Relaxed structures from a DFT study of the reaction BH2* → BH* + H* (decomposition of an adsorbed fragment; the group's H moves to a surface Si atom that is three or more bonds from its site, and its B atom bonds to a surface Si atom that is bonded to its site) at the two atoms of one dimer (Si-BH2 and Si-H) on otherwise clean Si(001)-2×1, with one C atom in the nearest like top site that isn't bonded to the site

They can include metastable forms and reference structures, such as a clean host or a free molecule. Learned potentials proposed many of the starting structures, and made any amorphous part.

A slab (BCH35Si111), relaxed in r2SCAN+rVV10 with the first 64 atoms held:
148
Lattice="15.3748 0 0 0 15.3748 0 0 0 25" pbc="T T F"
H 1.922 0.789 6
H 5.766 0.789 6
H 9.609 0.789 6
H 13.453 0.789 6
H 1.922 3.055 6
H 5.766 3.055 6
H 9.609 3.055 6
H 13.453 3.055 6
H 1.922 4.633 6
H 5.766 4.633 6
H 9.609 4.633 6
H 13.453 4.633 6
H 1.922 6.899 6
H 5.766 6.899 6
H 9.609 6.899 6
H 13.453 6.899 6
H 1.922 8.476 6
H 5.766 8.476 6
H 9.609 8.476 6
H 13.453 8.476 6
H 1.922 10.742 6
H 5.766 10.742 6
H 9.609 10.742 6
H 13.453 10.742 6
H 1.922 12.32 6
H 5.766 12.32 6
H 9.609 12.32 6
H 13.453 12.32 6
H 1.922 14.586 6
H 5.766 14.586 6
H 9.609 14.586 6
H 13.453 14.586 6
Si 1.922 1.922 6.968
Si 5.766 1.922 6.968
Si 9.609 1.922 6.968
Si 13.453 1.922 6.968
Si 1.922 5.766 6.968
Si 5.766 5.766 6.968
Si 9.609 5.766 6.968
Si 13.453 5.766 6.968
Si 1.922 9.609 6.968
Si 5.766 9.609 6.968
Si 9.609 9.609 6.968
Si 13.453 9.609 6.968
Si 1.922 13.453 6.968
Si 5.766 13.453 6.968
Si 9.609 13.453 6.968
Si 13.453 13.453 6.968
Si 0 1.922 8.327
Si 3.844 1.922 8.327
Si 7.687 1.922 8.327
Si 11.531 1.922 8.327
Si 0 5.766 8.327
Si 3.844 5.766 8.327
Si 7.687 5.766 8.327
Si 11.531 5.766 8.327
Si 0 9.609 8.327
Si 3.844 9.609 8.327
Si 7.687 9.609 8.327
Si 11.531 9.609 8.327
Si 0 13.453 8.327
Si 3.844 13.453 8.327
Si 7.687 13.453 8.327
Si 11.531 13.453 8.327
Si 3.878 0.006 9.698
Si 15.317 -0.001 9.684
Si 3.894 3.843 9.67
Si 7.661 3.844 9.672
Si 11.588 3.845 9.67
Si 15.356 3.844 9.688
Si 3.877 7.681 9.699
Si 7.626 7.689 9.678
Si 11.565 7.692 9.673
Si 15.315 7.686 9.686
Si 3.905 11.532 9.683
Si 7.671 11.534 9.689
Si 11.579 11.531 9.696
Si 15.348 11.531 9.693
Si 7.622 15.371 9.679
Si 11.554 15.368 9.679
Si 1.898 0.001 10.941
Si 1.95 3.842 10.944
Si 9.632 3.856 10.912
Si 1.897 7.685 10.942
Si 9.595 7.735 10.906
Si 1.948 11.531 10.94
Si 9.583 15.325 10.92
Si 9.624 11.533 10.971
Si 5.772 3.84 11.116
Si 13.467 3.847 11.135
Si 5.794 11.537 11.142
Si 13.426 15.367 11.143
Si 5.761 0.024 11.173
Si 5.766 7.663 11.169
Si 13.427 7.691 11.151
Si 13.466 11.527 11.159
Si 9.566 1.895 12.173
Si 9.593 5.808 12.183
Si 1.926 1.92 12.272
Si 1.924 5.765 12.272
Si 1.918 9.609 12.268
Si 9.619 9.61 12.273
Si 1.922 13.453 12.267
Si 9.597 13.451 12.31
Si 13.463 1.927 12.538
Si 5.763 9.609 12.542
Si 5.805 1.97 12.58
Si 5.802 5.713 12.572
Si 13.446 5.755 12.555
Si 13.43 9.605 12.578
Si 5.77 13.46 12.559
Si 13.444 13.455 12.571
Si 11.385 1.892 13.707
Si 11.366 5.809 13.744
Si 0.109 1.81 13.81
Si 3.75 2.039 13.803
Si 7.888 2.117 13.785
Si 7.888 5.513 13.763
Si 3.75 5.646 13.804
Si 0.105 5.871 13.807
Si 0.102 9.499 13.806
Si 7.792 9.532 13.786
Si 3.737 9.717 13.799
Si 11.376 9.67 13.817
Si 3.737 13.349 13.801
Si 0.11 13.56 13.807
Si 7.775 13.619 13.849
Si 11.421 13.332 13.853
C 8.519 3.824 14.309
Si 10.306 3.839 14.402
Si 2.868 0.009 14.538
Si 0.988 3.842 14.541
Si 2.87 7.679 14.532
Si 0.993 11.527 14.538
Si 10.439 15.318 14.546
Si 8.692 11.57 14.575
Si 8.324 7.539 15.003
Si 10.786 7.71 14.986
Si 8.244 0.168 15.208
Si 3.207 3.842 15.266
Si 0.646 7.686 15.258
Si 3.218 11.532 15.26
Si 10.908 11.501 15.264
Si 0.641 15.372 15.266
H 11.381 7.652 16.358
B 8.895 7.669 16.857
H 9.049 8.74 17.363
H 9.164 6.675 17.46

A slab (BCH35Si111), relaxed in r2SCAN+rVV10 with the first 64 atoms held:
148
Lattice="15.3748 0 0 0 15.3748 0 0 0 25" pbc="T T F"
H 1.922 0.789 6
H 5.766 0.789 6
H 9.609 0.789 6
H 13.453 0.789 6
H 1.922 3.055 6
H 5.766 3.055 6
H 9.609 3.055 6
H 13.453 3.055 6
H 1.922 4.633 6
H 5.766 4.633 6
H 9.609 4.633 6
H 13.453 4.633 6
H 1.922 6.899 6
H 5.766 6.899 6
H 9.609 6.899 6
H 13.453 6.899 6
H 1.922 8.476 6
H 5.766 8.476 6
H 9.609 8.476 6
H 13.453 8.476 6
H 1.922 10.742 6
H 5.766 10.742 6
H 9.609 10.742 6
H 13.453 10.742 6
H 1.922 12.32 6
H 5.766 12.32 6
H 9.609 12.32 6
H 13.453 12.32 6
H 1.922 14.586 6
H 5.766 14.586 6
H 9.609 14.586 6
H 13.453 14.586 6
Si 1.922 1.922 6.968
Si 5.766 1.922 6.968
Si 9.609 1.922 6.968
Si 13.453 1.922 6.968
Si 1.922 5.766 6.968
Si 5.766 5.766 6.968
Si 9.609 5.766 6.968
Si 13.453 5.766 6.968
Si 1.922 9.609 6.968
Si 5.766 9.609 6.968
Si 9.609 9.609 6.968
Si 13.453 9.609 6.968
Si 1.922 13.453 6.968
Si 5.766 13.453 6.968
Si 9.609 13.453 6.968
Si 13.453 13.453 6.968
Si 0 1.922 8.327
Si 3.844 1.922 8.327
Si 7.687 1.922 8.327
Si 11.531 1.922 8.327
Si 0 5.766 8.327
Si 3.844 5.766 8.327
Si 7.687 5.766 8.327
Si 11.531 5.766 8.327
Si 0 9.609 8.327
Si 3.844 9.609 8.327
Si 7.687 9.609 8.327
Si 11.531 9.609 8.327
Si 0 13.453 8.327
Si 3.844 13.453 8.327
Si 7.687 13.453 8.327
Si 11.531 13.453 8.327
Si 3.916 0.007 9.692
Si 15.354 0.004 9.694
Si 3.854 3.844 9.679
Si 7.631 3.844 9.678
Si 11.552 3.839 9.674
Si 15.31 3.842 9.682
Si 3.915 7.683 9.692
Si 7.651 7.691 9.671
Si 11.594 7.69 9.676
Si 15.355 7.685 9.692
Si 3.869 11.531 9.691
Si 7.633 11.531 9.691
Si 11.542 11.532 9.692
Si 15.313 11.533 9.682
Si 7.661 15.371 9.677
Si 11.604 15.372 9.676
Si 1.956 0.003 10.943
Si 1.888 3.843 10.94
Si 9.593 3.833 10.927
Si 1.954 7.685 10.944
Si 9.622 7.726 10.897
Si 1.894 11.532 10.94
Si 9.638 15.323 10.901
Si 9.582 11.525 10.97
Si 13.421 3.835 11.139
Si 5.733 3.851 11.124
Si 13.425 11.539 11.14
Si 5.808 0.023 11.165
Si 13.473 0.009 11.161
Si 5.804 7.674 11.167
Si 13.469 7.681 11.151
Si 5.75 11.531 11.155
Si 9.624 1.862 12.199
Si 9.592 5.803 12.174
Si 1.921 1.924 12.272
Si 1.924 5.762 12.272
Si 1.923 9.61 12.268
Si 9.569 9.597 12.271
Si 1.922 13.454 12.267
Si 9.608 13.452 12.283
Si 13.457 9.614 12.545
Si 13.425 1.936 12.581
Si 5.79 1.97 12.571
Si 5.805 5.729 12.575
Si 13.447 5.747 12.555
Si 5.782 9.604 12.566
Si 5.771 13.467 12.558
Si 13.444 13.456 12.564
Si 11.362 5.8 13.732
Si 3.743 1.831 13.806
Si 11.358 1.795 13.815
Si 0.1 2.033 13.81
Si 7.862 2.207 13.779
Si 7.898 5.541 13.763
Si 0.104 5.649 13.811
Si 3.751 5.865 13.802
Si 3.741 9.504 13.8
Si 7.813 9.619 13.827
Si 11.406 9.587 13.766
Si 0.109 9.718 13.805
Si 0.107 13.348 13.804
Si 7.8 13.433 13.813
Si 3.738 13.565 13.803
Si 11.414 13.587 13.825
C 8.544 3.86 14.328
Si 10.338 3.817 14.43
Si 0.988 0.005 14.54
Si 2.841 3.85 14.544
Si 0.989 7.683 14.535
Si 2.859 11.533 14.539
Si 10.488 11.58 14.546
Si 8.686 0.128 14.59
Si 8.284 7.575 15
Si 10.752 7.686 14.997
Si 8.283 11.537 15.216
Si 3.216 0.009 15.256
Si 10.912 0.011 15.308
Si 0.618 3.84 15.28
Si 3.214 7.685 15.253
Si 0.633 11.534 15.261
H 11.399 7.656 16.345
B 8.881 7.621 16.851
H 9.156 6.603 17.413
H 9.054 8.668 17.398

A slab (BCH35Si111), relaxed in r2SCAN+rVV10 with the first 64 atoms held:
148
Lattice="15.3748 0 0 0 15.3748 0 0 0 25" pbc="T T F"
H 1.922 0.789 6
H 5.766 0.789 6
H 9.609 0.789 6
H 13.453 0.789 6
H 1.922 3.055 6
H 5.766 3.055 6
H 9.609 3.055 6
H 13.453 3.055 6
H 1.922 4.633 6
H 5.766 4.633 6
H 9.609 4.633 6
H 13.453 4.633 6
H 1.922 6.899 6
H 5.766 6.899 6
H 9.609 6.899 6
H 13.453 6.899 6
H 1.922 8.476 6
H 5.766 8.476 6
H 9.609 8.476 6
H 13.453 8.476 6
H 1.922 10.742 6
H 5.766 10.742 6
H 9.609 10.742 6
H 13.453 10.742 6
H 1.922 12.32 6
H 5.766 12.32 6
H 9.609 12.32 6
H 13.453 12.32 6
H 1.922 14.586 6
H 5.766 14.586 6
H 9.609 14.586 6
H 13.453 14.586 6
Si 1.922 1.922 6.968
Si 5.766 1.922 6.968
Si 9.609 1.922 6.968
Si 13.453 1.922 6.968
Si 1.922 5.766 6.968
Si 5.766 5.766 6.968
Si 9.609 5.766 6.968
Si 13.453 5.766 6.968
Si 1.922 9.609 6.968
Si 5.766 9.609 6.968
Si 9.609 9.609 6.968
Si 13.453 9.609 6.968
Si 1.922 13.453 6.968
Si 5.766 13.453 6.968
Si 9.609 13.453 6.968
Si 13.453 13.453 6.968
Si 0 1.922 8.327
Si 3.844 1.922 8.327
Si 7.687 1.922 8.327
Si 11.531 1.922 8.327
Si 0 5.766 8.327
Si 3.844 5.766 8.327
Si 7.687 5.766 8.327
Si 11.531 5.766 8.327
Si 0 9.609 8.327
Si 3.844 9.609 8.327
Si 7.687 9.609 8.327
Si 11.531 9.609 8.327
Si 0 13.453 8.327
Si 3.844 13.453 8.327
Si 7.687 13.453 8.327
Si 11.531 13.453 8.327
Si 3.917 0.007 9.692
Si 15.354 0.004 9.695
Si 3.847 3.841 9.673
Si 7.637 3.848 9.684
Si 11.546 3.845 9.682
Si 15.312 3.839 9.677
Si 3.91 7.682 9.687
Si 7.653 7.691 9.67
Si 11.597 7.689 9.678
Si 15.354 7.684 9.688
Si 3.867 11.533 9.686
Si 7.644 11.527 9.698
Si 11.536 11.527 9.701
Si 15.317 11.536 9.676
Si 7.66 15.372 9.676
Si 11.605 15.373 9.676
Si 1.956 0.003 10.942
Si 1.886 3.84 10.94
Si 1.952 7.685 10.939
Si 9.623 7.73 10.899
Si 1.895 11.534 10.937
Si 9.637 15.325 10.898
Si 9.591 3.866 10.957
Si 9.582 11.502 11.006
Si 5.725 3.838 11.108
Si 13.427 3.829 11.129
Si 5.747 11.538 11.143
Si 13.433 11.547 11.129
Si 5.809 0.021 11.165
Si 13.473 0.011 11.163
Si 5.799 7.67 11.154
Si 13.474 7.681 11.15
Si 9.625 1.87 12.193
Si 9.613 5.849 12.232
Si 1.922 1.923 12.273
Si 1.922 5.762 12.266
Si 1.923 9.61 12.261
Si 9.6 9.557 12.327
Si 1.925 13.453 12.267
Si 9.614 13.453 12.285
Si 5.78 5.715 12.544
Si 13.452 5.732 12.54
Si 5.763 9.608 12.535
Si 13.472 9.628 12.525
Si 13.423 1.939 12.582
Si 5.791 1.969 12.569
Si 5.773 13.466 12.557
Si 13.447 13.458 12.563
Si 3.746 1.83 13.806
Si 11.351 1.814 13.812
Si 0.1 2.032 13.811
Si 7.866 2.211 13.773
Si 7.833 5.526 13.771
Si 0.104 5.651 13.802
Si 11.41 5.835 13.769
Si 3.745 5.861 13.792
Si 3.739 9.505 13.788
Si 7.76 9.594 13.825
Si 11.468 9.551 13.79
Si 0.113 9.72 13.796
Si 0.11 13.348 13.803
Si 7.802 13.431 13.812
Si 3.741 13.565 13.803
Si 11.418 13.586 13.825
C 8.543 3.87 14.323
Si 10.341 3.848 14.437
Si 0.994 0.005 14.538
Si 2.845 3.847 14.544
Si 0.989 7.684 14.528
Si 2.86 11.534 14.534
Si 10.532 11.555 14.538
Si 8.687 0.131 14.59
Si 8.198 7.546 14.961
Si 3.22 7.685 15.241
Si 11.21 7.685 15.211
Si 8.32 11.518 15.175
Si 3.221 0.008 15.258
Si 10.91 0.019 15.3
Si 0.623 3.845 15.271
Si 0.635 11.532 15.259
H 12.433 7.662 16.079
B 9.517 7.637 16.371
H 9.684 6.611 16.984
H 9.554 8.688 16.961

A slab (BCH37Si111), relaxed in r2SCAN+rVV10 with the first 64 atoms held:
150
Lattice="15.3748 0 0 0 15.3748 0 0 0 25" pbc="T T F"
H 1.922 0.789 6
H 5.766 0.789 6
H 9.609 0.789 6
H 13.453 0.789 6
H 1.922 3.055 6
H 5.766 3.055 6
H 9.609 3.055 6
H 13.453 3.055 6
H 1.922 4.633 6
H 5.766 4.633 6
H 9.609 4.633 6
H 13.453 4.633 6
H 1.922 6.899 6
H 5.766 6.899 6
H 9.609 6.899 6
H 13.453 6.899 6
H 1.922 8.476 6
H 5.766 8.476 6
H 9.609 8.476 6
H 13.453 8.476 6
H 1.922 10.742 6
H 5.766 10.742 6
H 9.609 10.742 6
H 13.453 10.742 6
H 1.922 12.32 6
H 5.766 12.32 6
H 9.609 12.32 6
H 13.453 12.32 6
H 1.922 14.586 6
H 5.766 14.586 6
H 9.609 14.586 6
H 13.453 14.586 6
Si 1.922 1.922 6.968
Si 5.766 1.922 6.968
Si 9.609 1.922 6.968
Si 13.453 1.922 6.968
Si 1.922 5.766 6.968
Si 5.766 5.766 6.968
Si 9.609 5.766 6.968
Si 13.453 5.766 6.968
Si 1.922 9.609 6.968
Si 5.766 9.609 6.968
Si 9.609 9.609 6.968
Si 13.453 9.609 6.968
Si 1.922 13.453 6.968
Si 5.766 13.453 6.968
Si 9.609 13.453 6.968
Si 13.453 13.453 6.968
Si 0 1.922 8.327
Si 3.844 1.922 8.327
Si 7.687 1.922 8.327
Si 11.531 1.922 8.327
Si 0 5.766 8.327
Si 3.844 5.766 8.327
Si 7.687 5.766 8.327
Si 11.531 5.766 8.327
Si 0 9.609 8.327
Si 3.844 9.609 8.327
Si 7.687 9.609 8.327
Si 11.531 9.609 8.327
Si 0 13.453 8.327
Si 3.844 13.453 8.327
Si 7.687 13.453 8.327
Si 11.531 13.453 8.327
Si 3.913 0.006 9.691
Si 7.66 -0.001 9.678
Si 11.593 0.001 9.684
Si 15.348 0.004 9.696
Si 3.847 3.841 9.671
Si 7.636 3.849 9.68
Si 11.561 3.844 9.671
Si 15.319 3.84 9.674
Si 3.91 7.683 9.688
Si 7.65 7.689 9.673
Si 11.591 7.686 9.681
Si 15.353 7.684 9.69
Si 3.868 11.533 9.687
Si 7.645 11.526 9.7
Si 11.533 11.527 9.7
Si 15.318 11.536 9.676
Si 1.952 0.003 10.942
Si 1.889 3.842 10.942
Si 9.604 3.872 10.931
Si 1.952 7.685 10.941
Si 9.617 7.699 10.908
Si 1.896 11.532 10.938
Si 9.625 15.35 10.923
Si 9.583 11.495 11.01
Si 5.723 3.839 11.101
Si 13.438 3.828 11.12
Si 5.749 11.537 11.146
Si 13.432 11.551 11.125
Si 5.806 0.02 11.162
Si 13.466 0.017 11.167
Si 5.796 7.67 11.157
Si 13.471 7.674 11.151
Si 9.648 1.913 12.193
Si 9.62 5.816 12.235
Si 1.922 1.922 12.273
Si 1.926 5.764 12.27
Si 9.582 9.539 12.321
Si 1.925 9.61 12.265
Si 1.922 13.453 12.266
Si 9.61 13.454 12.29
Si 5.787 5.709 12.541
Si 13.446 5.722 12.538
Si 5.763 9.609 12.546
Si 13.481 9.63 12.515
Si 13.419 1.949 12.582
Si 5.794 1.971 12.56
Si 5.773 13.466 12.559
Si 13.447 13.46 12.563
Si 7.882 2.217 13.737
Si 7.859 5.552 13.738
Si 3.75 1.83 13.803
Si 11.342 1.908 13.804
Si 0.097 2.036 13.809
Si 0.099 5.648 13.798
Si 11.397 5.748 13.756
Si 3.753 5.863 13.796
Si 3.739 9.5 13.799
Si 7.777 9.576 13.822
Si 11.462 9.564 13.757
Si 0.111 9.724 13.798
Si 0.11 13.349 13.804
Si 7.802 13.434 13.818
Si 3.739 13.563 13.801
Si 11.418 13.586 13.824
Si 0.988 0.008 14.537
Si 2.851 3.849 14.541
Si 0.979 7.682 14.52
Si 2.857 11.531 14.535
Si 10.523 11.56 14.543
Si 8.704 0.141 14.573
C 8.44 3.875 14.58
Si 10.412 3.854 14.819
Si 7.859 7.517 15.112
Si 11.313 7.651 15.143
Si 10.916 0.06 15.234
Si 3.205 7.681 15.247
Si 8.312 11.512 15.163
Si 3.216 0.008 15.25
Si 0.63 3.846 15.265
Si 0.633 11.533 15.264
H 8.05 3.863 15.606
H 6.646 7.528 15.987
H 12.518 7.675 16.027
B 9.564 7.85 16.071
H 10.625 3.881 16.296
H 9.548 8.28 17.187

A slab (BCH35Si111), relaxed in r2SCAN+rVV10 with the first 64 atoms held:
148
Lattice="15.3748 0 0 0 15.3748 0 0 0 25" pbc="T T F"
H 1.922 0.789 6
H 5.766 0.789 6
H 9.609 0.789 6
H 13.453 0.789 6
H 1.922 3.055 6
H 5.766 3.055 6
H 9.609 3.055 6
H 13.453 3.055 6
H 1.922 4.633 6
H 5.766 4.633 6
H 9.609 4.633 6
H 13.453 4.633 6
H 1.922 6.899 6
H 5.766 6.899 6
H 9.609 6.899 6
H 13.453 6.899 6
H 1.922 8.476 6
H 5.766 8.476 6
H 9.609 8.476 6
H 13.453 8.476 6
H 1.922 10.742 6
H 5.766 10.742 6
H 9.609 10.742 6
H 13.453 10.742 6
H 1.922 12.32 6
H 5.766 12.32 6
H 9.609 12.32 6
H 13.453 12.32 6
H 1.922 14.586 6
H 5.766 14.586 6
H 9.609 14.586 6
H 13.453 14.586 6
Si 1.922 1.922 6.968
Si 5.766 1.922 6.968
Si 9.609 1.922 6.968
Si 13.453 1.922 6.968
Si 1.922 5.766 6.968
Si 5.766 5.766 6.968
Si 9.609 5.766 6.968
Si 13.453 5.766 6.968
Si 1.922 9.609 6.968
Si 5.766 9.609 6.968
Si 9.609 9.609 6.968
Si 13.453 9.609 6.968
Si 1.922 13.453 6.968
Si 5.766 13.453 6.968
Si 9.609 13.453 6.968
Si 13.453 13.453 6.968
Si 0 1.922 8.327
Si 3.844 1.922 8.327
Si 7.687 1.922 8.327
Si 11.531 1.922 8.327
Si 0 5.766 8.327
Si 3.844 5.766 8.327
Si 7.687 5.766 8.327
Si 11.531 5.766 8.327
Si 0 9.609 8.327
Si 3.844 9.609 8.327
Si 7.687 9.609 8.327
Si 11.531 9.609 8.327
Si 0 13.453 8.327
Si 3.844 13.453 8.327
Si 7.687 13.453 8.327
Si 11.531 13.453 8.327
Si 3.916 0.007 9.692
Si 11.601 0 9.68
Si 15.35 0.004 9.697
Si 3.84 3.84 9.669
Si 11.537 3.849 9.689
Si 15.31 3.839 9.674
Si 7.636 3.85 9.688
Si 3.909 7.681 9.686
Si 7.653 7.688 9.673
Si 11.596 7.686 9.681
Si 15.353 7.684 9.686
Si 3.867 11.535 9.682
Si 7.647 11.527 9.696
Si 11.545 11.527 9.693
Si 15.322 11.536 9.673
Si 7.665 15.372 9.68
Si 1.954 0.004 10.942
Si 1.881 3.838 10.94
Si 1.95 7.684 10.938
Si 9.619 7.708 10.909
Si 1.898 11.536 10.937
Si 9.638 15.344 10.913
Si 9.58 3.865 10.979
Si 9.594 11.508 10.994
Si 5.716 3.827 11.098
Si 13.428 3.824 11.123
Si 13.476 7.672 11.148
Si 5.747 11.548 11.134
Si 13.439 11.554 11.121
Si 5.808 0.022 11.162
Si 13.47 0.021 11.167
Si 5.797 7.667 11.154
Si 9.642 1.876 12.222
Si 1.917 1.922 12.276
Si 1.919 5.762 12.263
Si 9.65 5.851 12.272
Si 1.926 9.61 12.257
Si 9.612 9.555 12.302
Si 1.926 13.455 12.267
Si 9.619 13.453 12.28
Si 5.758 5.7 12.532
Si 13.449 5.722 12.534
Si 5.747 9.618 12.52
Si 13.493 9.63 12.505
Si 13.405 1.947 12.591
Si 5.791 1.966 12.567
Si 5.778 13.469 12.557
Si 13.449 13.461 12.558
Si 7.801 5.425 13.749
Si 3.746 1.827 13.804
Si 11.339 1.897 13.824
Si 0.09 2.035 13.808
Si 7.851 2.231 13.789
Si 0.1 5.646 13.798
Si 11.423 5.72 13.788
Si 3.737 5.855 13.792
Si 3.737 9.506 13.79
Si 7.763 9.637 13.778
Si 11.481 9.56 13.756
Si 0.119 9.722 13.795
Si 0.11 13.351 13.799
Si 7.816 13.454 13.798
Si 3.745 13.568 13.802
Si 11.425 13.596 13.82
C 8.495 3.857 14.359
Si 0.987 0.01 14.536
Si 2.839 3.84 14.545
Si 0.986 7.679 14.521
Si 2.859 11.538 14.531
Si 10.543 11.562 14.526
Si 8.688 0.163 14.606
Si 10.338 3.839 14.812
Si 8.076 7.533 14.837
Si 11.387 7.64 15.151
Si 3.217 7.683 15.239
Si 8.328 11.533 15.161
Si 3.215 0.008 15.255
Si 10.919 0.049 15.259
Si 0.619 3.843 15.271
Si 0.635 11.535 15.258
B 9.605 7.921 15.979
H 12.577 7.697 16.056
H 10.542 3.888 16.29
H 9.499 8.437 17.051

A slab (BCH35Si111), relaxed in r2SCAN+rVV10 with the first 64 atoms held:
148
Lattice="15.3748 0 0 0 15.3748 0 0 0 25" pbc="T T F"
H 1.922 0.789 6
H 5.766 0.789 6
H 9.609 0.789 6
H 13.453 0.789 6
H 1.922 3.055 6
H 5.766 3.055 6
H 9.609 3.055 6
H 13.453 3.055 6
H 1.922 4.633 6
H 5.766 4.633 6
H 9.609 4.633 6
H 13.453 4.633 6
H 1.922 6.899 6
H 5.766 6.899 6
H 9.609 6.899 6
H 13.453 6.899 6
H 1.922 8.476 6
H 5.766 8.476 6
H 9.609 8.476 6
H 13.453 8.476 6
H 1.922 10.742 6
H 5.766 10.742 6
H 9.609 10.742 6
H 13.453 10.742 6
H 1.922 12.32 6
H 5.766 12.32 6
H 9.609 12.32 6
H 13.453 12.32 6
H 1.922 14.586 6
H 5.766 14.586 6
H 9.609 14.586 6
H 13.453 14.586 6
Si 1.922 1.922 6.968
Si 5.766 1.922 6.968
Si 9.609 1.922 6.968
Si 13.453 1.922 6.968
Si 1.922 5.766 6.968
Si 5.766 5.766 6.968
Si 9.609 5.766 6.968
Si 13.453 5.766 6.968
Si 1.922 9.609 6.968
Si 5.766 9.609 6.968
Si 9.609 9.609 6.968
Si 13.453 9.609 6.968
Si 1.922 13.453 6.968
Si 5.766 13.453 6.968
Si 9.609 13.453 6.968
Si 13.453 13.453 6.968
Si 0 1.922 8.327
Si 3.844 1.922 8.327
Si 7.687 1.922 8.327
Si 11.531 1.922 8.327
Si 0 5.766 8.327
Si 3.844 5.766 8.327
Si 7.687 5.766 8.327
Si 11.531 5.766 8.327
Si 0 9.609 8.327
Si 3.844 9.609 8.327
Si 7.687 9.609 8.327
Si 11.531 9.609 8.327
Si 0 13.453 8.327
Si 3.844 13.453 8.327
Si 7.687 13.453 8.327
Si 11.531 13.453 8.327
Si 11.609 3.835 9.636
Si 3.91 0.012 9.698
Si 7.646 0.004 9.687
Si 11.548 0.007 9.712
Si 15.334 0.003 9.702
Si 3.852 3.833 9.661
Si 7.647 3.843 9.671
Si 15.343 3.84 9.665
Si 3.888 7.69 9.669
Si 7.648 7.689 9.661
Si 11.591 7.7 9.676
Si 15.346 7.689 9.691
Si 3.883 11.527 9.709
Si 7.649 11.526 9.71
Si 11.53 11.521 9.711
Si 15.312 11.53 9.683
Si 1.942 0.003 10.943
Si 1.906 3.841 10.942
Si 9.657 3.824 10.855
Si 1.945 7.69 10.941
Si 9.612 7.75 10.894
Si 1.895 11.533 10.941
Si 9.574 0.017 10.988
Si 9.579 11.503 11.03
Si 5.724 3.808 11.085
Si 13.469 3.835 11.101
Si 5.772 7.69 11.107
Si 13.426 11.527 11.147
Si 5.799 0.04 11.182
Si 13.439 0.01 11.173
Si 13.467 7.69 11.156
Si 5.778 11.521 11.192
Si 9.781 5.784 12.061
Si 1.926 1.923 12.274
Si 9.564 1.976 12.268
Si 1.954 5.766 12.263
Si 1.911 9.611 12.269
Si 1.912 13.454 12.269
Si 9.567 13.463 12.319
Si 5.74 5.726 12.433
Si 9.566 9.557 12.373
Si 13.509 5.729 12.515
Si 5.818 1.991 12.618
Si 13.444 1.964 12.56
Si 5.775 9.555 12.59
Si 13.429 9.611 12.576
Si 13.431 13.447 12.569
Si 5.766 13.48 12.574
Si 7.903 5.54 13.336
Si 11.453 5.744 13.685
Si 3.75 1.822 13.805
Si 0.106 2.048 13.81
Si 11.379 2.043 13.78
Si 0.14 5.651 13.794
Si 3.775 5.861 13.798
Si 3.727 9.488 13.802
Si 11.393 9.608 13.845
Si 0.098 9.718 13.81
Si 0.096 13.347 13.806
Si 11.394 13.379 13.827
Si 3.727 13.567 13.804
Si 7.881 2.289 13.895
Si 7.77 13.61 13.86
Si 7.751 9.316 13.951
Si 0.975 0.008 14.536
Si 2.863 3.843 14.539
Si 0.998 7.688 14.532
Si 2.861 11.528 14.538
Si 10.514 0.047 14.564
C 8.454 4.064 14.595
Si 8.588 11.471 14.608
Si 10.39 3.959 14.806
Si 8.498 7.186 15.031
Si 10.861 7.594 14.954
Si 8.319 0.214 15.139
Si 10.809 11.502 15.136
Si 3.199 0.008 15.257
Si 0.643 3.855 15.277
Si 3.224 7.674 15.259
Si 0.637 11.532 15.26
B 7.771 5.253 15.404
H 6.623 5.222 15.746
H 10.663 3.973 16.269
H 11.402 7.498 16.342
